Relaxed surfaces of MnLiAs (P4/nmm)

Miller indices refer to the conventional cell with roughly a = 4.2 Å, c = 6.1 Å. A slab's termination, or an adsorbate's site, needn't be the most stable one. Unless it was free, the lattice is the bulk crystal's, which may come from another functional.

A (001) slab (8 As, 8 Li and 8 Mn atoms), relaxed in r2SCAN:
24
Lattice="4.2181 0 0 0 8.4362 0 0 0 26.5232" pbc="T T F"
Li 0.881 3.17 8.115
Li 0.881 7.388 8.115
As 2.99 1.06 8.693
As 2.99 5.278 8.693
Mn 0.881 1.061 10.193
Mn 2.99 3.169 10.193
Mn 0.881 5.279 10.193
Mn 2.99 7.387 10.193
As 0.881 3.17 11.647
As 0.881 7.388 11.647
Li 0.881 1.062 13.246
Li 2.989 3.172 13.246
Li 0.881 5.28 13.246
Li 2.991 7.39 13.246
As 2.99 1.063 14.846
As 2.99 5.282 14.846
Mn 0.881 1.064 16.3
Mn 2.991 3.173 16.3
Mn 0.881 5.282 16.3
Mn 2.989 7.391 16.3
As 0.882 3.173 17.799
As 0.88 7.391 17.799
Li 2.997 1.065 18.379
Li 2.983 5.283 18.379

A (001) slab (4 As, 4 Li and 4 Mn atoms, net moment 0.9 μB), relaxed in r2SCAN with the first 6 atoms held:
12
Lattice="4.2181 0 0 0 4.2181 0 0 0 24.9213" pbc="T T F"
As 1.055 1.055 10.058
Li 3.164 1.055 11.66
Li 1.055 3.164 11.66
As 3.164 3.164 13.262
Mn 3.164 1.055 14.72
Mn 1.055 3.164 14.72
As 3.164 3.164 7.386
Mn 3.164 1.055 8.627
Mn 1.055 3.164 8.625
As 1.055 1.055 16.203
Li 3.164 1.055 17.733
Li 1.055 3.164 17.651

A (103) slab (24 As, 24 Li and 24 Mn atoms), relaxed in r2SCAN:
72
Lattice="4.2181 0 0 0 28.1145 0 0 0 25.1725" pbc="T T F"
As 1.134 0.828 7.153
As 1.134 14.884 7.154
Li 3.243 13.045 7.381
Li 3.243 27.103 7.38
Mn 1.134 3.247 7.751
Mn 1.134 17.303 7.751
Mn 3.243 1.585 8.416
Mn 3.243 15.641 8.417
As 3.243 4.142 8.747
As 3.243 18.199 8.747
As 1.134 11.303 8.966
As 1.134 25.36 8.965
Li 3.244 9.612 9.074
Li 3.243 23.668 9.074
Mn 1.134 13.834 9.439
Mn 1.134 27.892 9.438
Li 3.243 6.505 9.585
Li 3.243 20.562 9.584
Li 1.134 4.805 10.203
Li 1.134 18.862 10.203
Mn 3.243 11.998 10.335
Mn 3.243 26.056 10.334
As 3.243 0.422 10.722
As 1.134 7.541 10.73
As 3.244 14.479 10.723
As 1.134 21.599 10.729
Li 3.243 2.998 11.114
Li 3.244 17.054 11.114
Mn 1.134 10.083 11.207
Mn 1.134 24.141 11.206
Li 1.134 1.123 12.097
Mn 3.243 8.155 12.127
Li 1.135 15.18 12.098
Mn 3.243 22.213 12.126
As 3.244 10.673 12.526
As 3.243 24.731 12.525
As 1.134 3.738 12.598
As 1.135 17.795 12.598
Mn 1.134 6.256 12.996
Li 3.244 13.288 13.027
Mn 1.134 20.313 12.995
Li 3.243 27.345 13.026
Mn 3.242 4.328 13.917
Mn 3.244 18.385 13.916
Li 1.135 11.413 14.01
Li 1.134 25.471 14.009
As 3.243 6.87 14.393
As 1.135 13.989 14.402
As 3.243 20.927 14.393
As 1.134 28.046 14.401
Mn 1.133 2.413 14.788
Mn 1.135 16.47 14.789
Li 3.244 9.606 14.921
Li 3.243 23.663 14.92
Li 1.135 7.906 15.537
Li 1.134 21.963 15.536
Mn 3.243 0.577 15.685
Mn 3.244 14.635 15.686
Li 1.132 4.8 16.047
Li 1.136 18.858 16.046
As 3.242 3.109 16.157
As 3.244 17.166 16.157
As 1.135 10.269 16.378
As 1.134 24.326 16.377
Mn 1.135 12.827 16.708
Mn 1.134 26.884 16.707
Mn 3.244 11.165 17.372
Mn 3.243 25.222 17.371
Li 1.134 1.366 17.742
Li 1.135 15.425 17.742
As 3.244 13.584 17.971
As 3.243 27.641 17.97

A (101) slab (12 As, 12 Li and 12 Mn atoms), relaxed in r2SCAN:
36
Lattice="4.2181 0 0 0 14.8683 0 0 0 22.9634" pbc="T T F"
Li 3.164 6.945 7.227
Li 3.164 14.379 7.227
Mn 1.055 3.25 7.445
Mn 1.055 10.684 7.445
As 3.164 4.451 7.936
As 3.164 11.886 7.936
As 1.055 0.821 8.029
As 1.055 8.255 8.029
Mn 3.164 2.035 8.869
Li 1.055 5.777 8.909
Mn 3.164 9.469 8.869
Li 1.055 13.212 8.909
Mn 1.055 0.856 10.612
Li 3.164 4.555 10.593
Mn 1.055 8.291 10.612
Li 3.164 11.989 10.593
As 3.164 2.047 11.435
As 3.164 9.481 11.435
As 1.055 5.895 11.528
As 1.055 13.329 11.528
Li 1.055 3.388 12.37
Mn 3.164 7.086 12.352
Li 1.055 10.822 12.37
Mn 3.164 14.52 12.352
Li 3.164 2.165 14.055
Mn 1.055 5.907 14.094
Li 3.164 9.599 14.055
Mn 1.055 13.341 14.094
As 3.164 7.122 14.935
As 3.164 14.556 14.935
As 1.055 3.491 15.027
As 1.055 10.925 15.027
Mn 3.164 4.693 15.518
Mn 3.164 12.127 15.518
Li 1.055 0.998 15.737
Li 1.055 8.432 15.737

A (102) slab (20 As, 20 Li and 20 Mn atoms), relaxed in r2SCAN:
60
Lattice="4.2181 0 0 0 20.8465 0 0 0 25.4279" pbc="T T F"
As 1.128 5.222 7.225
As 1.131 15.646 7.224
Li 3.237 3.648 7.445
Mn 1.129 7.695 7.439
Li 3.24 14.072 7.443
Mn 1.13 18.119 7.439
As 3.238 8.684 8.317
As 3.239 19.107 8.317
Mn 3.238 6.149 8.408
Mn 3.239 16.572 8.407
Li 3.239 0.723 8.63
Li 3.237 11.147 8.629
As 1.13 1.881 9.571
Mn 1.129 4.46 9.636
Li 1.129 9.586 9.646
As 1.128 12.305 9.57
Mn 1.13 14.883 9.634
Li 1.13 20.009 9.646
Mn 3.239 2.731 10.814
As 3.238 5.276 10.827
Mn 3.238 13.154 10.813
As 3.239 15.7 10.826
Li 3.238 7.92 10.854
Li 3.239 18.344 10.854
Mn 1.13 1.016 12.034
Mn 1.129 11.44 12.034
Li 1.129 6.231 12.092
Li 1.13 16.654 12.091
As 1.129 8.878 12.185
As 1.13 19.301 12.185
As 3.239 1.867 13.222
As 3.238 12.291 13.221
Li 3.239 4.513 13.315
Li 3.238 14.937 13.314
Mn 3.238 9.729 13.372
Mn 3.239 20.152 13.372
Li 1.13 2.824 14.553
As 1.13 5.468 14.58
Mn 1.129 8.014 14.592
Li 1.129 13.248 14.552
As 1.129 15.892 14.579
Mn 1.13 18.437 14.592
Li 3.239 1.16 15.761
Mn 3.239 6.284 15.771
As 3.238 8.863 15.836
Li 3.238 11.584 15.759
Mn 3.238 16.708 15.77
As 3.239 19.286 15.836
Li 1.129 10.023 16.775
Li 1.13 20.446 16.775
Mn 1.13 4.596 16.999
Mn 1.129 15.02 16.998
As 1.13 2.061 17.09
As 1.129 12.485 17.089
Mn 3.239 3.05 17.967
Li 1.13 7.099 17.953
Mn 3.238 13.474 17.965
Li 1.128 17.522 17.952
As 3.239 5.523 18.182
As 3.238 15.946 18.181
